Relaxed structures from a DFT study of (3-aminopropyl)triethoxysilane adsorbed on TiN(111), with a full layer of O in the places of the next N, and H on one O in three

They can include metastable forms and reference structures, such as a clean host or a free molecule. Learned potentials proposed many of the starting structures, and made any amorphous part.

A slab (C9H30N64O45SiTi84), relaxed in r2SCAN+rVV10 with the first 84 atoms held:
233
Lattice="13.6884 0 0 -6.8442 11.8545 0 0 0 34" pbc="T T F"
O 4.563 0 5
O 1.629 0.565 5
O 12.385 1.129 5
O 9.452 1.694 5
O 6.518 2.258 5
O 3.585 2.822 5
O 0.652 3.387 5
O -2.281 3.951 5
O 8.474 4.516 5
O 5.541 5.08 5
O 2.607 5.645 5
O -0.326 6.21 5
O -3.259 6.774 5
O 7.496 7.338 5
O 4.563 7.903 5
O 1.63 8.467 5
O -1.304 9.032 5
O -4.237 9.597 5
O 6.518 10.161 5
O 3.585 10.726 5
O 0.652 11.29 5
Ti 9.126 0 5.95
Ti 6.192 0.565 5.95
Ti 3.259 1.129 5.95
Ti 0.326 1.694 5.95
Ti 11.081 2.258 5.95
Ti 8.148 2.822 5.95
Ti 5.215 3.387 5.95
Ti 2.281 3.951 5.95
Ti -0.652 4.516 5.95
Ti 10.103 5.08 5.95
Ti 7.17 5.645 5.95
Ti 4.237 6.21 5.95
Ti 1.304 6.774 5.95
Ti -1.63 7.338 5.95
Ti -4.563 7.903 5.95
Ti 6.192 8.467 5.95
Ti 3.259 9.032 5.95
Ti 0.326 9.597 5.95
Ti -2.607 10.161 5.95
Ti -5.541 10.726 5.95
Ti 5.215 11.29 5.95
N 0 0 7.17
N 10.755 0.565 7.17
N 7.822 1.129 7.17
N 4.889 1.694 7.17
N 1.956 2.258 7.17
N -0.978 2.822 7.17
N 9.777 3.387 7.17
N 6.844 3.951 7.17
N 3.911 4.516 7.17
N 0.978 5.08 7.17
N -1.956 5.645 7.17
N 8.8 6.21 7.17
N 5.867 6.774 7.17
N 2.933 7.338 7.17
N 0 7.903 7.17
N -2.933 8.467 7.17
N 7.822 9.032 7.17
N 4.889 9.597 7.17
N 1.956 10.161 7.17
N -0.978 10.726 7.17
N -3.911 11.29 7.17
Ti 4.563 0 8.389
Ti 1.629 0.565 8.389
Ti 12.385 1.129 8.389
Ti 9.452 1.694 8.389
Ti 6.518 2.258 8.389
Ti 3.585 2.822 8.389
Ti 0.652 3.387 8.389
Ti -2.281 3.951 8.389
Ti 8.474 4.516 8.389
Ti 5.541 5.08 8.389
Ti 2.607 5.645 8.389
Ti -0.326 6.21 8.389
Ti -3.259 6.774 8.389
Ti 7.496 7.338 8.389
Ti 4.563 7.903 8.389
Ti 1.63 8.467 8.389
Ti -1.304 9.032 8.389
Ti -4.237 9.597 8.389
Ti 6.518 10.161 8.389
Ti 3.585 10.726 8.389
Ti 0.652 11.29 8.389
N 9.127 0 9.617
N 6.202 0.562 9.615
N 3.263 1.124 9.614
N 0.324 1.695 9.615
N 11.083 2.257 9.614
N 8.152 2.815 9.615
N 5.217 3.385 9.609
N 2.288 3.949 9.607
N -0.652 4.51 9.61
N 10.1 5.081 9.612
N 7.176 5.644 9.613
N 4.24 6.208 9.607
N 1.303 6.778 9.61
N -1.624 7.341 9.611
N 9.127 7.899 9.613
N 6.191 8.472 9.613
N 3.267 9.036 9.613
N 0.328 9.595 9.613
N -2.608 10.164 9.614
N -5.535 10.726 9.616
N 5.218 11.29 9.614
Ti 0.007 0.002 10.841
Ti 10.763 0.564 10.844
Ti 4.902 1.685 10.835
Ti 1.959 2.253 10.831
Ti -0.982 2.818 10.849
Ti 9.781 3.384 10.845
Ti 6.857 3.944 10.829
Ti 3.918 4.515 10.842
Ti 0.982 5.074 10.816
Ti -1.954 5.642 10.825
Ti 5.876 6.779 10.827
Ti 2.941 7.344 10.828
Ti -2.929 8.466 10.835
Ti 7.825 9.03 10.839
Ti 1.96 10.158 10.841
Ti -0.972 10.722 10.844
Ti 7.83 1.127 10.854
Ti 8.798 6.206 10.858
Ti 0.006 7.904 10.85
Ti 4.895 9.603 10.853
Ti -3.905 11.29 10.856
N 3.585 2.826 12.05
N 5.541 5.078 12.045
N 2.615 5.635 12.042
N -0.323 6.219 12.05
N 1.641 0.556 12.074
N 12.392 1.145 12.078
N 9.446 1.691 12.081
N 6.531 2.251 12.073
N 0.659 3.385 12.063
N -2.268 3.939 12.065
N 8.478 4.524 12.071
N -3.268 6.769 12.063
N 7.507 7.33 12.069
N 4.57 7.907 12.067
N 1.62 8.467 12.065
N -1.288 9.022 12.072
N -4.232 9.609 12.071
N 6.507 10.153 12.074
N 3.599 10.714 12.073
N 0.656 11.294 12.081
N -2.29 11.849 12.072
Ti 5.229 3.357 13.234
Ti -0.63 4.587 13.225
Ti 10.172 5.028 13.238
Ti 7.095 5.617 13.236
Ti 4.236 6.238 13.244
Ti 1.364 6.727 13.221
Ti -1.7 7.317 13.246
Ti -4.547 7.984 13.246
Ti 3.187 8.996 13.246
Ti 6.114 0.541 13.256
Ti 3.277 1.212 13.252
Ti 0.389 1.651 13.258
Ti 11.013 2.236 13.274
Ti 8.155 2.906 13.257
Ti 2.265 3.95 13.273
Ti 6.25 8.396 13.253
Ti 0.344 9.664 13.279
Ti -2.542 10.106 13.25
Ti -5.621 10.696 13.254
Ti 5.234 11.373 13.254
Ti 2.347 11.797 13.251
O 0.011 0.001 14.276
O 10.759 0.562 14.285
O 4.896 1.702 14.282
O 1.965 2.271 14.277
O 9.781 3.396 14.284
O 6.83 3.956 14.318
O 3.917 4.521 14.268
O 0.98 5.081 14.258
O -1.941 5.644 14.258
O 5.858 6.75 14.298
O 2.94 7.322 14.271
O -2.929 8.459 14.271
O 7.824 9.023 14.276
O 1.968 10.15 14.285
O -0.973 10.725 14.282
O 7.828 1.124 14.389
O -0.949 2.847 14.388
O 8.808 6.209 14.38
O 0.001 7.856 14.368
O 4.892 9.593 14.385
O -3.908 11.288 14.384
H 7.845 1.093 15.35
H -0.81 3.058 15.329
H 8.845 6.24 15.34
H 0.01 7.537 15.298
H 4.89 9.618 15.346
H -3.911 11.275 15.345
H 4.503 4.733 15.557
H 6.032 4.388 16.046
H 2.547 5.367 16.164
H 2.064 3.719 16.4
N 5.156 4.761 16.448
H -2.477 4.948 16.362
H 2.319 8.361 16.454
H 11.073 2.465 16.597
H 5.305 5.733 16.708
O -0.618 4.248 16.884
C 2.198 4.669 16.93
O 0.184 6.825 16.883
H 4.4 2.944 17.075
H -0.064 8.83 17.111
C -2.012 4.445 17.212
Si 0.519 5.304 17.419
C 11.03 3.106 17.479
C 4.567 3.926 17.522
C 1.997 8.341 17.497
C 0.518 8.038 17.589
H 9.975 3.252 17.723
H 2.206 9.315 17.946
C 3.253 4.514 18.029
H 2.581 7.588 18.034
H -2.088 5.098 18.09
H 11.515 2.595 18.314
H 5.291 3.823 18.333
H 3.453 5.477 18.516
H 0.189 7.942 18.626
H 2.901 3.85 18.824
O 0.389 5.458 19.055
H 0.695 3.435 19.448
C 0.275 4.334 19.919
H -0.788 4.13 20.095
H 2.04 4.812 21.057
C 0.978 4.627 21.225
H 0.549 5.515 21.692
H 0.875 3.787 21.914

A slab (C9H30N64O45SiTi84), relaxed in r2SCAN+rVV10 with the first 84 atoms held:
233
Lattice="13.6884 0 0 -6.8442 11.8545 0 0 0 34" pbc="T T F"
O 4.563 0 5
O 1.629 0.565 5
O 12.385 1.129 5
O 9.452 1.694 5
O 6.518 2.258 5
O 3.585 2.822 5
O 0.652 3.387 5
O -2.281 3.951 5
O 8.474 4.516 5
O 5.541 5.08 5
O 2.607 5.645 5
O -0.326 6.21 5
O -3.259 6.774 5
O 7.496 7.338 5
O 4.563 7.903 5
O 1.63 8.467 5
O -1.304 9.032 5
O -4.237 9.597 5
O 6.518 10.161 5
O 3.585 10.726 5
O 0.652 11.29 5
Ti 9.126 0 5.95
Ti 6.192 0.565 5.95
Ti 3.259 1.129 5.95
Ti 0.326 1.694 5.95
Ti 11.081 2.258 5.95
Ti 8.148 2.822 5.95
Ti 5.215 3.387 5.95
Ti 2.281 3.951 5.95
Ti -0.652 4.516 5.95
Ti 10.103 5.08 5.95
Ti 7.17 5.645 5.95
Ti 4.237 6.21 5.95
Ti 1.304 6.774 5.95
Ti -1.63 7.338 5.95
Ti -4.563 7.903 5.95
Ti 6.192 8.467 5.95
Ti 3.259 9.032 5.95
Ti 0.326 9.597 5.95
Ti -2.607 10.161 5.95
Ti -5.541 10.726 5.95
Ti 5.215 11.29 5.95
N 0 0 7.17
N 10.755 0.565 7.17
N 7.822 1.129 7.17
N 4.889 1.694 7.17
N 1.956 2.258 7.17
N -0.978 2.822 7.17
N 9.777 3.387 7.17
N 6.844 3.951 7.17
N 3.911 4.516 7.17
N 0.978 5.08 7.17
N -1.956 5.645 7.17
N 8.8 6.21 7.17
N 5.867 6.774 7.17
N 2.933 7.338 7.17
N 0 7.903 7.17
N -2.933 8.467 7.17
N 7.822 9.032 7.17
N 4.889 9.597 7.17
N 1.956 10.161 7.17
N -0.978 10.726 7.17
N -3.911 11.29 7.17
Ti 4.563 0 8.389
Ti 1.629 0.565 8.389
Ti 12.385 1.129 8.389
Ti 9.452 1.694 8.389
Ti 6.518 2.258 8.389
Ti 3.585 2.822 8.389
Ti 0.652 3.387 8.389
Ti -2.281 3.951 8.389
Ti 8.474 4.516 8.389
Ti 5.541 5.08 8.389
Ti 2.607 5.645 8.389
Ti -0.326 6.21 8.389
Ti -3.259 6.774 8.389
Ti 7.496 7.338 8.389
Ti 4.563 7.903 8.389
Ti 1.63 8.467 8.389
Ti -1.304 9.032 8.389
Ti -4.237 9.597 8.389
Ti 6.518 10.161 8.389
Ti 3.585 10.726 8.389
Ti 0.652 11.29 8.389
N 9.124 0.003 9.613
N 6.198 0.565 9.612
N 3.262 1.124 9.613
N 0.326 1.695 9.61
N 11.087 2.259 9.611
N 8.15 2.819 9.614
N 5.213 3.389 9.614
N 2.289 3.953 9.613
N -0.65 4.514 9.611
N 10.102 5.082 9.613
N 7.177 5.646 9.615
N 4.239 6.205 9.613
N 1.303 6.776 9.613
N -1.622 7.339 9.613
N -4.561 7.898 9.613
N 6.191 8.468 9.612
N 3.265 9.031 9.613
N 0.328 9.592 9.612
N -2.607 10.161 9.612
N -5.533 10.724 9.612
N 5.217 11.286 9.611
Ti 10.758 0.565 10.83
Ti 4.896 1.691 10.836
Ti 1.963 2.256 10.831
Ti -0.972 2.823 10.849
Ti 9.782 3.384 10.835
Ti 6.849 3.95 10.836
Ti 0.985 5.081 10.833
Ti -1.95 5.648 10.835
Ti 5.872 6.771 10.837
Ti 2.936 7.335 10.838
Ti -2.928 8.463 10.836
Ti 7.826 9.028 10.835
Ti 1.961 10.159 10.831
Ti -0.972 10.724 10.833
Ti -3.902 11.286 10.849
Ti -6.834 11.851 10.828
Ti 7.822 1.127 10.851
Ti 3.915 4.516 10.858
Ti 8.806 6.206 10.854
Ti 0.005 7.902 10.852
Ti 4.893 9.595 10.851
N 1.642 0.558 12.064
N 12.388 1.138 12.058
N 9.451 1.69 12.071
N 6.534 2.247 12.07
N 3.591 2.833 12.069
N 0.649 3.381 12.056
N -2.275 3.939 12.06
N 8.479 4.527 12.071
N 5.532 5.075 12.07
N 2.618 5.635 12.072
N -0.319 6.218 12.07
N -3.267 6.767 12.069
N 7.506 7.33 12.073
N 4.57 7.913 12.069
N 1.621 8.46 12.069
N -1.289 9.018 12.068
N -4.229 9.606 12.066
N 6.513 10.153 12.061
N 3.594 10.716 12.059
N 0.659 11.301 12.067
N -2.289 11.849 12.067
Ti 3.27 1.211 13.248
Ti 0.365 1.656 13.247
Ti 5.283 3.33 13.247
Ti 2.203 3.924 13.249
Ti -0.646 4.561 13.235
Ti 10.173 5.026 13.249
Ti -4.543 7.981 13.248
Ti 3.195 9.007 13.248
Ti 0.347 9.674 13.245
Ti -2.539 10.105 13.244
Ti -5.612 10.698 13.241
Ti 5.232 11.354 13.233
Ti 2.352 11.802 13.245
Ti 6.116 0.535 13.252
Ti 11.036 2.235 13.278
Ti 8.171 2.9 13.251
Ti 7.091 5.618 13.254
Ti 4.254 6.29 13.251
Ti 1.364 6.712 13.253
Ti -1.704 7.303 13.255
Ti 6.248 8.423 13.262
O 10.766 0.556 14.267
O 4.892 1.691 14.271
O 1.952 2.254 14.28
O -0.972 2.808 14.334
O 9.789 3.382 14.274
O 6.852 3.948 14.273
O 0.974 5.067 14.297
O -1.943 5.635 14.279
O 5.872 6.775 14.281
O 2.936 7.337 14.278
O -2.927 8.465 14.277
O 7.831 9.033 14.275
O 1.964 10.16 14.268
O -0.97 10.72 14.272
O -6.83 11.848 14.261
O 7.829 1.123 14.381
O 3.917 4.511 14.382
O 8.805 6.205 14.384
O 0.006 7.902 14.386
O 4.89 9.61 14.354
O -3.9 11.29 14.37
H 7.835 1.113 15.343
H 3.942 4.498 15.344
H 8.803 6.192 15.345
H 0.005 7.924 15.348
H 4.795 9.755 15.334
H -3.893 11.268 15.332
H -0.806 3.001 15.402
H 13.116 0.357 16.291
H 0.191 4.274 16.298
H 4.124 7.937 16.479
H 1.971 9.197 16.471
H 1.188 2.106 16.685
N -0.352 3.49 16.659
H 6.971 9.017 16.715
H -4.322 9.608 16.654
H -5.331 11.071 16.783
H 11.648 1.091 16.863
O 4.472 9.911 16.906
C 12.557 0.585 17.207
H -1.096 3.865 17.238
C 3.874 8.646 17.273
C -5.001 10.167 17.305
C 0.509 2.559 17.413
C 2.377 8.798 17.402
H 1.924 7.822 17.601
C 7.486 9.308 17.637
Si 5.285 10.835 18.011
C -0.293 1.482 18.13
H 1.117 3.104 18.145
H 7.8 8.394 18.149
H 4.327 8.288 18.205
H 2.123 9.477 18.219
H -4.469 10.46 18.212
O 6.593 9.991 18.524
H 0.431 0.877 18.689
H -0.937 1.943 18.888
O 4.383 11.087 19.341
H 4.875 9.39 20.432
C 4.486 10.401 20.587
H 3.472 10.317 20.987
H 6.393 11.219 21.144
C 5.379 11.162 21.542
H 11.847 0.321 21.689
H 5.416 10.662 22.512

A slab (C9H30N64O45SiTi84), relaxed in r2SCAN+rVV10 with the first 84 atoms held:
233
Lattice="13.6884 0 0 -6.8442 11.8545 0 0 0 34" pbc="T T F"
O 4.563 0 5
O 1.629 0.565 5
O 12.385 1.129 5
O 9.452 1.694 5
O 6.518 2.258 5
O 3.585 2.822 5
O 0.652 3.387 5
O -2.281 3.951 5
O 8.474 4.516 5
O 5.541 5.08 5
O 2.607 5.645 5
O -0.326 6.21 5
O -3.259 6.774 5
O 7.496 7.338 5
O 4.563 7.903 5
O 1.63 8.467 5
O -1.304 9.032 5
O -4.237 9.597 5
O 6.518 10.161 5
O 3.585 10.726 5
O 0.652 11.29 5
Ti 9.126 0 5.95
Ti 6.192 0.565 5.95
Ti 3.259 1.129 5.95
Ti 0.326 1.694 5.95
Ti 11.081 2.258 5.95
Ti 8.148 2.822 5.95
Ti 5.215 3.387 5.95
Ti 2.281 3.951 5.95
Ti -0.652 4.516 5.95
Ti 10.103 5.08 5.95
Ti 7.17 5.645 5.95
Ti 4.237 6.21 5.95
Ti 1.304 6.774 5.95
Ti -1.63 7.338 5.95
Ti -4.563 7.903 5.95
Ti 6.192 8.467 5.95
Ti 3.259 9.032 5.95
Ti 0.326 9.597 5.95
Ti -2.607 10.161 5.95
Ti -5.541 10.726 5.95
Ti 5.215 11.29 5.95
N 0 0 7.17
N 10.755 0.565 7.17
N 7.822 1.129 7.17
N 4.889 1.694 7.17
N 1.956 2.258 7.17
N -0.978 2.822 7.17
N 9.777 3.387 7.17
N 6.844 3.951 7.17
N 3.911 4.516 7.17
N 0.978 5.08 7.17
N -1.956 5.645 7.17
N 8.8 6.21 7.17
N 5.867 6.774 7.17
N 2.933 7.338 7.17
N 0 7.903 7.17
N -2.933 8.467 7.17
N 7.822 9.032 7.17
N 4.889 9.597 7.17
N 1.956 10.161 7.17
N -0.978 10.726 7.17
N -3.911 11.29 7.17
Ti 4.563 0 8.389
Ti 1.629 0.565 8.389
Ti 12.385 1.129 8.389
Ti 9.452 1.694 8.389
Ti 6.518 2.258 8.389
Ti 3.585 2.822 8.389
Ti 0.652 3.387 8.389
Ti -2.281 3.951 8.389
Ti 8.474 4.516 8.389
Ti 5.541 5.08 8.389
Ti 2.607 5.645 8.389
Ti -0.326 6.21 8.389
Ti -3.259 6.774 8.389
Ti 7.496 7.338 8.389
Ti 4.563 7.903 8.389
Ti 1.63 8.467 8.389
Ti -1.304 9.032 8.389
Ti -4.237 9.597 8.389
Ti 6.518 10.161 8.389
Ti 3.585 10.726 8.389
Ti 0.652 11.29 8.389
N 9.122 0.002 9.613
N 6.197 0.564 9.613
N 3.262 1.124 9.613
N 0.326 1.695 9.608
N 11.085 2.257 9.609
N 8.15 2.817 9.614
N 5.216 3.388 9.614
N 2.289 3.954 9.613
N -0.65 4.515 9.609
N 10.102 5.082 9.614
N 7.178 5.645 9.614
N 4.239 6.206 9.612
N 1.303 6.778 9.613
N -1.622 7.341 9.615
N -4.56 7.898 9.614
N 6.19 8.469 9.612
N 3.264 9.032 9.613
N 0.326 9.594 9.615
N -2.605 10.158 9.613
N -5.533 10.725 9.611
N 5.215 11.286 9.612
Ti 10.751 0.561 10.829
Ti 4.894 1.689 10.838
Ti 1.963 2.257 10.827
Ti -0.973 2.823 10.846
Ti 9.779 3.382 10.832
Ti 6.851 3.95 10.838
Ti 0.981 5.086 10.831
Ti -1.951 5.652 10.833
Ti 5.872 6.769 10.833
Ti 2.936 7.338 10.836
Ti -2.928 8.462 10.843
Ti 7.824 9.03 10.833
Ti 1.96 10.158 10.835
Ti -0.977 10.727 10.842
Ti -3.897 11.282 10.845
Ti -6.836 11.848 10.823
Ti 7.821 1.126 10.851
Ti 3.918 4.516 10.853
Ti 8.81 6.206 10.861
Ti 0.007 7.902 10.853
Ti 4.893 9.596 10.853
N 0.654 3.376 12.048
N 1.632 0.565 12.06
N 12.391 1.132 12.051
N 9.453 1.692 12.072
N 6.537 2.247 12.073
N 3.592 2.832 12.067
N -2.276 3.943 12.051
N 8.48 4.524 12.072
N 5.533 5.075 12.068
N 2.62 5.636 12.067
N -0.324 6.216 12.072
N -3.264 6.768 12.073
N 7.509 7.328 12.067
N 4.569 7.915 12.068
N 1.618 8.46 12.07
N -1.297 9.022 12.078
N -4.229 9.609 12.067
N 6.508 10.155 12.062
N 3.597 10.714 12.067
N 0.659 11.301 12.07
N -2.292 11.847 12.071
Ti 3.275 1.195 13.244
Ti 5.283 3.33 13.244
Ti 2.206 3.923 13.243
Ti -0.631 4.532 13.228
Ti 10.169 5.026 13.238
Ti 4.256 6.292 13.248
Ti 1.365 6.712 13.248
Ti -4.542 7.983 13.246
Ti 6.259 8.416 13.244
Ti 0.344 9.677 13.249
Ti -5.611 10.706 13.235
Ti 5.237 11.368 13.244
Ti 2.352 11.804 13.245
Ti 6.115 0.536 13.253
Ti 0.338 1.68 13.277
Ti 11.063 2.241 13.27
Ti 8.183 2.901 13.256
Ti 7.091 5.615 13.252
Ti -1.703 7.298 13.259
Ti 3.179 9.004 13.252
Ti -2.552 10.115 13.269
O 0.013 0.003 14.262
O 10.765 0.564 14.272
O 4.891 1.694 14.277
O 1.963 2.255 14.27
O -0.97 2.806 14.277
O 9.809 3.382 14.297
O 6.854 3.947 14.279
O 0.979 5.069 14.282
O -1.943 5.62 14.324
O 5.875 6.774 14.275
O 2.936 7.333 14.274
O -2.929 8.46 14.287
O 7.829 9.035 14.267
O 1.963 10.162 14.274
O -0.971 10.722 14.281
O 7.828 1.124 14.384
O 3.917 4.519 14.369
O 8.8 6.209 14.383
O 0.008 7.901 14.387
O 4.895 9.595 14.38
O -3.929 11.3 14.368
H 7.829 1.099 15.345
H 3.933 4.517 15.331
H 8.759 6.229 15.343
H 0.033 7.935 15.347
H 4.898 9.598 15.342
H -4.185 11.33 15.321
H -1.313 3.235 15.667
H -1.849 4.745 15.959
H 1.092 2.116 16.227
N -1.545 3.905 16.491
H -3.623 9.567 16.499
H 0.425 4.515 16.582
H 7.749 8.725 16.635
H 4.102 0.95 16.693
H -0.337 1.242 16.695
H 4.974 3.262 16.713
H 3.195 3.252 16.777
O -4.853 11.162 16.868
H 11.368 3.538 17.035
C 0.545 1.748 17.103
C 4.107 3.003 17.328
C -0.322 4.162 17.297
C -4.285 9.906 17.302
C 4.129 1.52 17.627
C 8.316 8.886 17.553
Si 1.636 0.513 17.939
H 8.766 7.938 17.861
C 0.165 2.916 18.025
H -0.54 4.966 18.003
H 5.049 1.25 18.153
H 4.134 3.588 18.249
H -3.673 10.073 18.197
H 7.641 9.22 18.342
O 3.041 1.156 18.484
H 1.035 3.232 18.612
H -0.583 2.593 18.757
O -5.967 11.8 19.265
H -4.306 11.154 20.334
C -5.355 11.422 20.495
H -5.88 10.533 20.855
H 1.937 1.566 21.141
C 1.392 0.693 21.502
H 0.349 0.971 21.662
H 1.82 0.387 22.459

A slab (C9H30N64O45SiTi84), relaxed in r2SCAN+rVV10 with the first 84 atoms held:
233
Lattice="13.6884 0 0 -6.8442 11.8545 0 0 0 34" pbc="T T F"
O 4.563 0 5
O 1.629 0.565 5
O 12.385 1.129 5
O 9.452 1.694 5
O 6.518 2.258 5
O 3.585 2.822 5
O 0.652 3.387 5
O -2.281 3.951 5
O 8.474 4.516 5
O 5.541 5.08 5
O 2.607 5.645 5
O -0.326 6.21 5
O -3.259 6.774 5
O 7.496 7.338 5
O 4.563 7.903 5
O 1.63 8.467 5
O -1.304 9.032 5
O -4.237 9.597 5
O 6.518 10.161 5
O 3.585 10.726 5
O 0.652 11.29 5
Ti 9.126 0 5.95
Ti 6.192 0.565 5.95
Ti 3.259 1.129 5.95
Ti 0.326 1.694 5.95
Ti 11.081 2.258 5.95
Ti 8.148 2.822 5.95
Ti 5.215 3.387 5.95
Ti 2.281 3.951 5.95
Ti -0.652 4.516 5.95
Ti 10.103 5.08 5.95
Ti 7.17 5.645 5.95
Ti 4.237 6.21 5.95
Ti 1.304 6.774 5.95
Ti -1.63 7.338 5.95
Ti -4.563 7.903 5.95
Ti 6.192 8.467 5.95
Ti 3.259 9.032 5.95
Ti 0.326 9.597 5.95
Ti -2.607 10.161 5.95
Ti -5.541 10.726 5.95
Ti 5.215 11.29 5.95
N 0 0 7.17
N 10.755 0.565 7.17
N 7.822 1.129 7.17
N 4.889 1.694 7.17
N 1.956 2.258 7.17
N -0.978 2.822 7.17
N 9.777 3.387 7.17
N 6.844 3.951 7.17
N 3.911 4.516 7.17
N 0.978 5.08 7.17
N -1.956 5.645 7.17
N 8.8 6.21 7.17
N 5.867 6.774 7.17
N 2.933 7.338 7.17
N 0 7.903 7.17
N -2.933 8.467 7.17
N 7.822 9.032 7.17
N 4.889 9.597 7.17
N 1.956 10.161 7.17
N -0.978 10.726 7.17
N -3.911 11.29 7.17
Ti 4.563 0 8.389
Ti 1.629 0.565 8.389
Ti 12.385 1.129 8.389
Ti 9.452 1.694 8.389
Ti 6.518 2.258 8.389
Ti 3.585 2.822 8.389
Ti 0.652 3.387 8.389
Ti -2.281 3.951 8.389
Ti 8.474 4.516 8.389
Ti 5.541 5.08 8.389
Ti 2.607 5.645 8.389
Ti -0.326 6.21 8.389
Ti -3.259 6.774 8.389
Ti 7.496 7.338 8.389
Ti 4.563 7.903 8.389
Ti 1.63 8.467 8.389
Ti -1.304 9.032 8.389
Ti -4.237 9.597 8.389
Ti 6.518 10.161 8.389
Ti 3.585 10.726 8.389
Ti 0.652 11.29 8.389
N 9.124 0.002 9.614
N 6.199 0.564 9.615
N 3.264 1.13 9.612
N 0.327 1.694 9.612
N 11.088 2.259 9.614
N 8.15 2.818 9.614
N 5.211 3.387 9.615
N 2.287 3.951 9.614
N -0.649 4.51 9.613
N 10.106 5.08 9.609
N 7.175 5.643 9.61
N 4.237 6.205 9.612
N 1.305 6.775 9.614
N -1.621 7.338 9.614
N -4.56 7.9 9.608
N 6.19 8.468 9.612
N 3.265 9.032 9.614
N 0.329 9.592 9.613
N -2.608 10.164 9.612
N -5.533 10.726 9.613
N 5.215 11.287 9.613
Ti 10.757 0.565 10.84
Ti 4.897 1.69 10.844
Ti 1.958 2.255 10.838
Ti -0.966 2.817 10.848
Ti 9.785 3.381 10.832
Ti 6.84 3.945 10.83
Ti 0.984 5.077 10.837
Ti -1.945 5.637 10.832
Ti 8.805 6.207 10.846
Ti 5.867 6.765 10.833
Ti 2.94 7.337 10.839
Ti -2.924 8.469 10.825
Ti 7.827 9.032 10.827
Ti 1.963 10.158 10.837
Ti -0.973 10.721 10.836
Ti -3.902 11.3 10.844
Ti -6.839 11.851 10.832
Ti 7.828 1.132 10.86
Ti 3.915 4.516 10.853
Ti 0.005 7.901 10.854
Ti 4.893 9.596 10.853
N 7.51 7.34 12.046
N 1.645 0.554 12.066
N 12.388 1.144 12.069
N 9.446 1.688 12.069
N 6.529 2.248 12.071
N 3.593 2.828 12.076
N 0.64 3.384 12.068
N -2.279 3.948 12.074
N 8.484 4.518 12.051
N 5.538 5.074 12.071
N 2.625 5.633 12.071
N -0.318 6.22 12.069
N -3.262 6.77 12.054
N 4.568 7.913 12.07
N 1.624 8.462 12.072
N -1.289 9.021 12.066
N -4.234 9.591 12.061
N 6.511 10.157 12.062
N 3.599 10.713 12.071
N 0.658 11.299 12.07
N -2.293 11.849 12.068
Ti 6.112 0.534 13.25
Ti 0.391 1.64 13.243
Ti 8.169 2.895 13.232
Ti 5.287 3.34 13.249
Ti 2.204 3.922 13.248
Ti -0.638 4.596 13.249
Ti 7.151 5.652 13.226
Ti 1.372 6.716 13.248
Ti -1.705 7.313 13.244
Ti 6.257 8.415 13.236
Ti -2.557 10.11 13.236
Ti -5.605 10.7 13.239
Ti 5.235 11.37 13.243
Ti 2.351 11.798 13.247
Ti 3.276 1.197 13.273
Ti 10.995 2.245 13.256
Ti 10.126 5.075 13.281
Ti 4.267 6.286 13.252
Ti -4.555 7.91 13.283
Ti 3.185 9.003 13.263
Ti 0.342 9.675 13.252
O 10.763 0.566 14.276
O 4.9 1.691 14.282
O 1.958 2.255 14.279
O 9.771 3.403 14.298
O 6.863 3.956 14.321
O 0.982 5.077 14.275
O -1.953 5.642 14.274
O 8.809 6.209 14.287
O 5.887 6.77 14.282
O 2.946 7.331 14.277
O -2.935 8.465 14.268
O 7.835 9.032 14.258
O 1.96 10.159 14.278
O -0.978 10.717 14.276
O -6.835 11.849 14.266
O 7.828 1.121 14.381
O -0.973 2.818 14.384
O 3.914 4.512 14.386
O 0.006 7.898 14.383
O 4.91 9.599 14.386
O -3.914 11.274 14.36
H 7.838 1.072 15.341
H -0.957 2.815 15.345
H 3.864 4.495 15.346
H 0.021 7.889 15.345
H 4.984 9.614 15.346
H -3.949 11.089 15.33
H 8.509 5.674 15.742
H 7.542 4.376 15.846
H 7.96 8.032 16.148
H 12.06 0.119 16.424
H -1.912 8.779 16.372
N 8.025 5.063 16.478
H 6.326 6.228 16.519
H -2.003 11.277 16.548
H 0.799 0.483 16.676
H -4.237 7.529 16.892
O -3.85 10.504 16.888
H 8.723 4.597 17.049
C 8.461 7.938 17.118
C 7.03 5.844 17.261
C -1.771 9.288 17.328
C -2.471 10.628 17.291
C 12.469 0.361 17.406
O 7.232 10.431 17.358
C 0.244 0 17.485
H -0.703 9.441 17.5
H 12.343 1.437 17.565
Si -5.039 9.692 17.679
H 6.506 5.155 17.927
C 7.663 6.997 18.028
H -2.16 8.659 18.133
H 5.052 11.693 18.175
H -2.443 11.12 18.267
H 0.673 0.325 18.442
H 6.834 7.526 18.511
H 8.293 6.616 18.84
O -4.635 9.842 19.264
H 7.127 9.961 20.021
C -5.544 9.713 20.35
H 8.137 8.671 20.692
H -5.127 11.669 21.142
C -5.113 10.629 21.473
H -4.1 10.385 21.793
H -5.783 10.528 22.329
